Relaxed structures: Cmcm La3TaO7(100) on Cmc21 Bi2SiO5(100)

1 cell of La3TaO7(100) on 2 of Bi2SiO5(100), with [001] along [01-1]; the film is strained by +1.8% and −2.3% in the plane and +0.4% along its normal. The learned potential PET-MAD placed the film on the substrate, for up to three pairs of terminations. DFT then relaxed up to 6 Å on each side of the interface, with the rest of the substrate held and the rest of the film rigid, and the same atoms of each slab alone.

The interface (24 Bi, 24 La, 116 O, 12 Si and 8 Ta atoms), relaxed in r2SCAN+rVV10:
184
Lattice="5.3101 5.467 0 -5.3101 5.467 0 0 0 60.48" pbc="T T F"
O -3.634 4.925 7.326
O 1.677 4.925 7.326
O -0.978 6.012 7.325
O 4.332 6.012 7.325
Bi -0.081 4.471 8.312
Bi -2.734 6.464 8.314
Bi 2.576 6.464 8.314
Bi -0.081 9.938 8.312
O 0.497 0.622 9.75
O 0.497 6.089 9.75
O -2.156 4.852 9.752
O 3.154 4.851 9.752
O -1.17 2.574 10.656
O 1.484 2.9 10.656
O -1.17 8.041 10.656
O 1.484 8.367 10.656
Si 0.269 1.761 10.868
Si -2.386 3.71 10.868
Si 2.924 3.71 10.868
Si 0.269 7.228 10.868
O 0.339 1.185 12.374
O -2.316 4.289 12.371
O 2.995 4.289 12.371
O 0.339 6.652 12.374
Bi 0.021 4.256 13.386
Bi -2.634 6.678 13.386
Bi 2.676 6.678 13.386
Bi 0.021 9.723 13.386
O 1.451 2.681 14.681
O -1.204 2.786 14.681
O -3.86 5.415 14.669
O 1.451 5.415 14.669
O -1.204 5.519 14.669
O 4.106 5.519 14.669
O 1.451 8.148 14.681
O -1.204 8.253 14.681
Bi 0.021 1.523 15.964
Bi -2.634 3.944 15.964
Bi 2.676 3.944 15.964
Bi 0.021 6.99 15.964
O 0.392 3.684 17.07
O -2.263 7.25 17.07
O 3.047 7.25 17.07
O 0.392 9.151 17.07
Si 0.284 4.488 18.459
O -1.133 5.337 18.459
O 4.177 5.337 18.459
O -3.788 5.597 18.459
O 1.522 5.597 18.459
Si -2.372 6.446 18.459
Si 2.939 6.446 18.459
Si 0.284 9.955 18.459
O 0.392 3.684 19.848
O -2.263 7.25 19.848
O 3.047 7.25 19.848
O 0.392 9.151 19.848
Bi 0.021 1.523 20.954
Bi -2.634 3.944 20.954
Bi 2.676 3.944 20.954
Bi 0.021 6.99 20.954
O 1.451 2.681 22.236
O -1.204 2.786 22.236
O -3.86 5.415 22.248
O 1.451 5.415 22.248
O -1.204 5.519 22.248
O 4.106 5.519 22.248
O 1.451 8.148 22.236
O -1.204 8.253 22.236
Bi 0.021 4.256 23.531
Bi -2.634 6.678 23.531
Bi 2.676 6.678 23.531
Bi 0.021 9.723 23.531
O 0.3 1.026 24.538
O 2.996 4.413 24.616
O -2.228 4.491 24.598
O 0.399 6.469 24.697
Si 0.231 1.702 25.997
Si 2.897 3.628 26.015
Si -2.371 3.748 26.02
O 1.503 8.448 26.036
O -1.151 2.625 26.115
O 1.522 2.724 26.091
Si 0.31 7.316 26.065
O -1.13 8.094 26.135
O 0.213 0.671 27.234
O 2.779 4.563 27.329
O -2.206 4.713 27.304
O 0.532 6.535 27.453
Bi 0.34 4.74 28.455
Bi 3.586 6.103 28.487
Bi -3.18 5.53 29.02
O -1.149 5.562 29.729
O 4.629 4.829 29.773
O 1.781 5.504 29.764
O -3.287 3.67 29.943
Bi 0.078 8.296 30.352
La -1.399 4.109 31.812
La 2.957 5.197 31.897
O -0.661 8.814 32.211
O -2.897 5.459 32.529
O 2.544 7.758 32.629
O 1.686 3.493 32.775
O 0.019 5.671 32.92
O -0.593 0.722 33.167
La -2.172 7.288 33.922
La 0.897 9.723 33.976
O -0.907 3.502 34.229
Ta 0.778 4.536 34.292
Ta 3.522 7.207 34.315
O 2.482 5.517 34.37
O -0.734 8.655 35.43
O 1.604 3.146 35.486
O -3.119 5.696 35.472
O 2.137 8.133 35.451
O 0.157 5.532 35.813
O -0.906 1.189 35.926
La -1.667 4.207 36.73
La 3.183 4.665 36.726
La 1.044 1.462 37.215
La 0.508 7.469 37.216
O -0.41 2.954 38.297
O 1.96 5.971 38.298
O 2.654 2.93 38.368
O -3.358 3.665 38.367
O 4.907 5.268 38.37
O -1.108 6.003 38.367
La 0.774 4.463 39.762
O -3.584 6.204 39.763
Ta -1.88 7.2 39.761
La 3.43 7.196 39.763
O -0.174 8.191 39.762
Ta 0.776 9.933 39.763
O 2.655 2.931 41.157
O -0.411 2.955 41.225
O -3.359 3.661 41.156
O 4.909 5.268 41.157
O -1.108 6.003 41.159
O 1.959 5.973 41.227
La 1.044 1.463 42.31
La 0.508 7.47 42.308
La -1.611 4.195 42.821
La 3.163 4.736 42.822
O -3.065 5.688 43.903
O -0.695 8.705 43.904
O -0.703 0.931 43.973
O 1.548 3.269 43.972
O -0.001 5.664 43.974
O 2.252 8.001 43.975
O -0.929 3.47 45.369
Ta 0.776 4.466 45.367
O 2.481 5.457 45.367
La -1.881 7.197 45.368
Ta 3.431 7.199 45.369
La 0.775 9.929 45.368
O -0.704 0.928 46.762
O 1.547 3.27 46.765
O -3.066 5.688 46.831
O 0 5.665 46.762
O 2.254 8.001 46.763
O -0.696 8.706 46.833
La -1.611 4.196 47.915
La 3.163 4.736 47.914
La 0.986 1.527 48.403
La 0.568 7.402 48.398
O 2.675 2.942 49.488
O -3.36 3.674 49.482
O 4.899 5.275 49.503
O -1.134 5.995 49.492
O -0.42 2.99 49.617
O 1.969 5.935 49.617
Ta -1.878 7.208 50.822
O -0.176 8.196 50.841
Ta 0.779 9.936 50.83
O -3.584 6.211 50.852
La 0.774 4.461 51.221
La 3.436 7.192 51.159
O 2.612 2.834 52.278
O -3.435 3.628 52.264
O 5.016 5.28 52.296
O -1.076 6.121 52.295
O -0.216 2.717 52.578
O 1.77 6.199 52.576
La 1.21 1.279 53.187
La 0.363 7.657 53.177

The strained slab of Cmcm La3TaO7(100) alone (24 La, 56 O and 8 Ta atoms), relaxed in r2SCAN+rVV10:
88
Lattice="5.3101 5.467 0 -5.3101 5.467 0 0 0 34.56" pbc="T T F"
La -1.289 4.168 6.648
La 3.161 5.105 6.646
O -2.924 5.4 7.161
O -0.969 8.905 7.187
O 1.351 3.766 7.255
O 2.695 7.829 7.287
O -0.516 0.734 7.879
O -0.254 5.843 7.912
La -2.218 7.286 8.565
La 0.856 9.618 8.617
O -0.894 3.525 8.988
Ta 0.79 4.612 9.02
O 2.52 5.511 8.963
Ta 3.567 7.229 9.018
O 1.612 3.142 10.079
O 2.141 8.072 10.115
O -3.136 5.661 10.19
O -0.741 8.624 10.198
O -0.899 1.17 10.622
O 0.294 5.463 10.651
La -1.684 4.231 11.436
La 3.174 4.665 11.429
La 1.045 1.467 11.918
La 0.509 7.474 11.919
O -0.41 2.959 13.001
O 1.96 5.976 13.001
O 2.654 2.935 13.071
O -3.358 3.67 13.07
O 4.908 5.273 13.073
O -1.107 6.008 13.07
La 0.775 4.468 14.466
O -3.583 6.209 14.466
Ta -1.879 7.205 14.465
La 3.431 7.201 14.466
O -0.174 8.196 14.465
Ta 0.777 9.938 14.466
O 2.656 2.936 15.86
O -0.411 2.96 15.928
O -3.359 3.666 15.859
O 4.91 5.273 15.86
O -1.107 6.008 15.862
O 1.959 5.978 15.93
La 1.045 1.468 17.013
La 0.508 7.475 17.011
La -1.61 4.2 17.524
La 3.164 4.741 17.525
O -3.064 5.693 18.606
O -0.695 8.71 18.607
O -0.703 0.936 18.676
O 1.548 3.274 18.676
O -0.001 5.669 18.677
O 2.253 8.006 18.679
O -0.928 3.475 20.072
Ta 0.776 4.471 20.07
O 2.481 5.462 20.071
La -1.88 7.202 20.071
Ta 3.432 7.204 20.072
La 0.776 9.934 20.072
O -0.704 0.933 21.465
O 1.548 3.275 21.468
O -3.066 5.693 21.534
O 0.001 5.67 21.466
O 2.255 8.006 21.466
O -0.696 8.711 21.536
La -1.61 4.201 22.619
La 3.163 4.741 22.617
La 0.986 1.532 23.106
La 0.569 7.407 23.101
O 2.675 2.947 24.191
O -3.36 3.679 24.185
O 4.9 5.28 24.207
O -1.133 6 24.195
O -0.419 2.995 24.32
O 1.969 5.94 24.32
Ta -1.878 7.213 25.525
O -0.175 8.201 25.545
Ta 0.78 9.941 25.533
O -3.584 6.216 25.555
La 0.775 4.466 25.924
La 3.436 7.197 25.862
O 2.612 2.839 26.981
O -3.434 3.633 26.967
O 5.017 5.285 26.999
O -1.075 6.126 26.998
O -0.215 2.722 27.281
O 1.771 6.204 27.279
La 1.211 1.284 27.89
La 0.363 7.662 27.88
